Relaxed point defects in CoNi8 (I4/mmm)

Each is one defect in a periodic cell, named by the atoms that it adds and removes. Nearby atoms may have rearranged, and its site needn't be the most stable one. Unless it was free, the lattice is the bulk crystal's, which may come from another functional.

One interstitial H atom (Co6HNi48, net moment 45.5 μB), relaxed in r2SCAN with the lattice free:
55
Lattice="-7.3704 0.005 3.4994 7.372 -0.0034 7.0022 -22.1193 7.3836 -14.0044" pbc="T T T"
Ni -19.685 7.346 -10.499
Ni -27.033 7.378 -10.501
Ni -24.557 7.375 -10.5
Co -22.114 7.376 -10.501
Ni -23.323 6.158 -8.751
Ni -18.423 6.128 -8.74
Ni -20.892 6.157 -8.745
Ni -15.952 6.153 -8.744
Ni -17.205 4.908 -6.994
Ni -14.737 4.921 -6.997
Ni -12.27 4.901 -6.996
Ni -24.534 7.35 -6.998
Co -22.104 7.376 -6.995
Ni -19.66 7.373 -6.994
Ni -17.185 7.372 -6.994
Co -14.738 7.37 -6.997
Ni -13.522 6.152 -5.251
Ni -13.499 3.685 -5.246
Co -11.05 3.682 -5.248
Ni -18.423 6.141 -5.245
Ni -20.89 6.159 -5.245
Ni -15.954 6.157 -5.246
Ni -7.366 2.447 -3.498
Ni -9.83 2.468 -3.5
Ni -17.202 4.905 -3.497
Ni -14.735 4.924 -3.496
Ni -12.267 4.899 -3.499
Ni -9.833 4.897 -3.499
Co -11.049 3.696 -1.754
Ni -18.422 6.127 -1.756
Ni -3.677 1.231 -1.709
Ni -15.971 3.687 -1.749
Ni -13.5 3.688 -1.748
Ni -8.599 3.683 -1.748
Ni -6.13 3.682 -1.742
Ni -7.36 2.446 0.007
Ni -12.287 2.491 0.004
Ni -9.808 2.49 0.006
Ni -4.897 2.466 0.008
Ni -2.459 2.464 0.008
Ni -14.735 4.923 0.005
Ni -12.268 4.906 0.008
Ni -8.568 1.213 1.763
Ni -6.143 1.213 1.757
Ni -3.676 1.23 1.756
Ni -1.209 1.21 1.754
Co -11.049 3.699 1.765
Ni -8.598 3.685 1.759
Ni -7.362 2.449 3.505
Ni -4.895 2.467 3.503
Ni -6.156 1.212 5.248
Ni -3.676 1.232 5.221
Ni -1.199 1.209 5.249
Ni 1.218 1.207 5.264
H -3.675 1.206 7.006
